Relaxed surfaces of BaO4B5 (Pmn21)

Miller indices refer to the conventional cell with roughly a = 21.1 Å, b = 4.4 Å, c = 4.3 Å. A slab's termination, or an adsorbate's site, needn't be the most stable one. Unless it was free, the lattice is the bulk crystal's, which may come from another functional.

A (100) slab (20 B, 4 Ba and 16 O atoms), relaxed in PBEsol with the first 21 atoms held:
40
Lattice="4.25 0 0 0 4.3484 0 0 0 35.4691" pbc="T T F"
Ba 2.378 1.202 12.784
O 0.51 3.144 13.086
B 0.055 3.602 14.389
O 2.876 3.369 14.501
O 0.377 0.644 14.558
O 0.762 2.771 15.459
B 0.157 1.412 15.75
B 2.282 2.936 15.722
O 2.887 1.577 16.013
O 2.502 3.704 16.914
O 0.751 0.979 16.971
B 2.18 0.746 17.083
O 2.635 1.205 18.386
Ba 0.253 3.147 18.688
B 2.451 1.031 19.788
B 1.171 1.04 20.979
B 3.714 1.032 20.979
B 2.452 2.315 20.979
B 2.46 4.079 20.979
B 2.451 1.031 22.169
Ba 0.253 3.147 23.269
O 0.224 3.653 7.875
Ba 2.423 1.05 8.376
B 0.273 3.437 9.254
B 0.296 0.331 10.544
B 0.291 2.1 10.456
B 1.555 3.382 10.472
B 3.269 3.377 10.518
B 0.309 3.358 11.692
O 2.658 1.178 23.573
B 2.193 0.75 24.887
O 0.77 1.024 24.986
O 2.483 3.696 25.067
O 2.913 1.579 25.944
B 0.174 1.414 26.233
B 2.308 2.912 26.275
O 0.786 2.758 26.574
B 4.219 3.722 27.235
O 0.453 0.614 27.368
O 2.929 3.393 27.448

A (110) slab (60 B, 12 Ba and 48 O atoms), relaxed in PBEsol:
120
Lattice="4.25 0 0 0 21.4177 0 0 0 27.8677" pbc="T T F"
O 0.227 5.638 7.83
Ba 2.371 7.164 8.161
O 0.823 14.877 8.17
Ba 0.2 18.266 8.175
O 0.789 3.297 8.491
B 2.118 15.096 8.531
B 0.347 9.8 8.649
B 2.422 20.428 8.552
B 0.215 4.619 8.712
B 2.08 3.063 8.824
O 2.93 14.043 8.765
O 2.523 16.444 8.764
O 2.865 4.232 9.106
O 0.534 12.603 9.14
B 0.092 13.991 9.084
O 2.597 1.87 9.168
B 2.416 0.469 9.409
B 0.356 11.266 9.417
B 1.629 10.04 9.744
B 3.299 10.024 9.735
B 3.687 20.763 9.746
B 1.138 20.74 9.761
B 0.352 8.826 10.025
B 2.434 19.59 10.038
O 0.792 5.039 10.142
O 0.568 7.427 10.097
B 2.204 16.903 10.141
B 2.285 4.832 10.401
O 0.776 16.868 10.383
O 2.713 18.235 10.356
O 0.345 14.443 10.49
O 2.911 6.098 10.558
B 0.094 6.235 10.778
B 0.351 10.277 10.952
B 0.165 15.732 11.027
B 2.43 21.041 10.985
O 2.888 16.015 11.146
Ba 2.377 12.773 11.226
Ba 0.207 1.949 11.279
O 2.499 3.826 11.41
O 0.401 6.36 12.175
Ba 2.393 8.262 12.342
Ba 0.234 18.965 12.304
O 0.768 15.71 12.424
B 2.284 15.991 12.545
B 0.331 10.674 12.673
B 2.455 21.389 12.704
B 2.184 3.956 12.821
O 0.758 4.1 13.033
O 2.503 17.303 13.088
B 0.164 5.386 13.193
O 2.888 14.872 13.185
O 0.539 13.453 13.265
O 2.89 5.181 13.404
B 0.064 14.817 13.441
O 2.656 2.792 13.546
B 2.454 1.392 13.709
B 0.332 12.104 13.666
B 1.593 10.93 13.911
B 3.296 10.929 13.899
B 1.171 0.222 13.969
B 3.718 0.22 13.957
B 0.329 9.759 14.158
B 2.457 20.464 14.202
O 0.531 8.359 14.322
B 2.189 17.751 14.426
O 0.765 5.97 14.464
O 2.664 19.115 14.603
B 2.289 5.765 14.675
O 0.763 17.696 14.683
O 2.883 7.05 14.834
O 0.378 15.265 14.78
B 0.059 7.194 15.047
B 2.456 0.476 15.195
B 0.33 11.179 15.164
B 0.159 16.577 15.323
O 2.893 16.858 15.444
Ba 0.268 2.889 15.525
Ba 2.359 13.603 15.564
O 2.526 4.79 15.692
O 0.374 7.324 16.458
Ba 2.332 9.202 16.589
Ba 0.252 19.795 16.642
O 0.763 16.553 16.721
B 2.29 16.836 16.84
B 2.476 0.873 16.915
B 0.305 11.527 16.883
B 2.219 4.915 17.089
O 0.786 5.053 17.309
O 2.47 18.125 17.378
B 0.16 6.318 17.466
O 0.588 14.333 17.512
O 2.901 15.7 17.484
O 2.917 6.111 17.726
B 0.079 15.665 17.727
B 2.477 2.325 17.842
O 2.693 3.723 17.771
B 0.309 12.978 17.83
B 1.174 1.126 18.133
B 3.754 1.111 18.124
B 1.562 11.805 18.122
B 3.263 11.828 18.107
B 0.291 10.682 18.458
B 2.481 21.302 18.451
O 0.472 9.28 18.7
O 2.659 19.965 18.727
O 0.74 6.919 18.762
B 2.217 18.577 18.784
B 4.205 8.088 19.044
O 0.398 16.124 19.104
O 0.805 18.525 19.103
B 2.472 1.35 19.219
B 2.34 6.531 19.155
B 0.297 12.14 19.316
B 4.243 17.472 19.337
O 2.914 7.853 19.377
Ba 0.246 3.986 19.706
Ba 2.325 14.302 19.692
O 2.948 17.691 19.698
O 2.352 5.512 20.037

A (101) slab (60 B, 12 Ba and 48 O atoms), relaxed in PBEsol with the first 40 atoms held:
120
Lattice="4.3484 0 0 0 21.3979 0 0 0 27.8514" pbc="T T F"
B 1.412 5.093 12.111
B 3.308 10.466 12.065
B 2.936 15.792 12.111
B 1.04 21.165 12.065
B 3.602 6.448 12.281
B 0.746 17.147 12.281
O 0.979 3.779 12.45
O 3.369 14.478 12.45
O 0.644 6.218 12.562
O 3.704 16.917 12.562
O 2.771 5.259 12.761
O 1.577 15.958 12.761
O 3.144 7.634 12.985
O 1.205 18.333 12.985
B 3.317 9.045 13.084
B 1.031 19.744 13.084
B 0.27 10.21 13.329
B 2.033 10.212 13.321
B 2.315 20.911 13.321
B 4.079 20.909 13.329
B 1.031 0.68 13.557
B 3.317 11.379 13.557
B 0.746 3.385 13.828
B 3.602 14.084 13.828
O 1.205 2.018 14.015
O 3.144 12.717 14.015
O 3.704 3.487 14.177
B 2.936 4.699 14.199
O 0.644 14.186 14.177
B 1.412 15.398 14.199
B 3.317 9.961 14.558
B 1.032 20.66 14.558
O 1.577 4.293 14.733
O 2.771 14.992 14.733
Ba 1.202 7.56 14.876
Ba 3.147 18.259 14.876
O 3.369 5.777 15.023
O 0.979 16.476 15.023
Ba 3.147 1.351 15.786
Ba 1.202 12.05 15.786
O 2.818 6.213 7.807
O 1.53 16.912 7.807
B 1.464 5.993 7.996
O 0.65 7.117 8.015
B 2.885 16.692 7.996
O 3.698 17.816 8.015
B 1.036 0.523 8.104
B 3.63 7.271 8.124
B 3.312 11.222 8.104
B 0.718 17.97 8.124
O 1.08 4.724 8.262
O 3.269 15.423 8.262
O 3.117 8.405 8.656
O 1.232 19.104 8.656
B 3.316 9.788 8.905
B 1.032 20.487 8.905
B 2.342 0.303 9.148
B 4.06 0.296 9.148
B 0.289 10.995 9.148
B 2.006 11.002 9.148
B 1.046 1.535 9.386
B 3.302 12.234 9.386
B 0.77 4.171 9.531
B 3.578 14.87 9.531
O 1.175 2.848 9.833
O 3.174 13.547 9.833
O 3.719 4.322 9.894
O 0.629 15.021 9.894
B 1.031 0.054 10.34
B 2.984 5.34 10.325
B 3.317 10.753 10.34
B 1.364 16.039 10.325
O 1.605 5.102 10.574
O 2.744 15.801 10.574
O 3.396 6.566 10.807
Ba 1.222 8.512 10.768
O 0.952 17.265 10.807
Ba 3.126 19.211 10.768
Ba 3.147 2.164 11.631
Ba 1.201 12.863 11.631
B 3.269 9.586 16.243
B 1.08 20.285 16.243
B 1.455 4.214 16.353
B 2.893 14.913 16.353
B 3.562 5.515 16.459
B 0.787 16.214 16.459
O 0.976 2.884 16.71
O 0.628 5.337 16.729
O 3.372 13.583 16.71
O 3.72 16.036 16.729
O 2.781 4.377 16.848
O 1.568 15.076 16.848
O 3.105 6.729 17.177
O 1.244 17.428 17.177
B 3.265 8.121 17.284
B 1.083 18.82 17.284
B 0.214 9.307 17.493
B 1.977 9.305 17.48
B 2.371 20.004 17.48
B 4.134 20.006 17.493
B 3.251 10.498 17.725
B 1.097 21.197 17.725
B 0.846 2.544 18.14
B 3.502 13.243 18.14
O 1.273 1.096 18.301
O 3.075 11.795 18.301
O 3.782 2.531 18.558
O 0.566 13.23 18.558
B 3.259 9.074 18.718
B 1.09 19.773 18.718
O 1.619 3.357 19.044
B 2.999 3.646 18.97
O 2.729 14.056 19.044
B 1.35 14.345 18.97
Ba 1.233 6.111 19.099
Ba 3.115 16.81 19.099
O 3.44 4.771 19.559
O 0.908 15.47 19.559
Ba 3.298 0.269 19.735
Ba 1.05 10.968 19.735
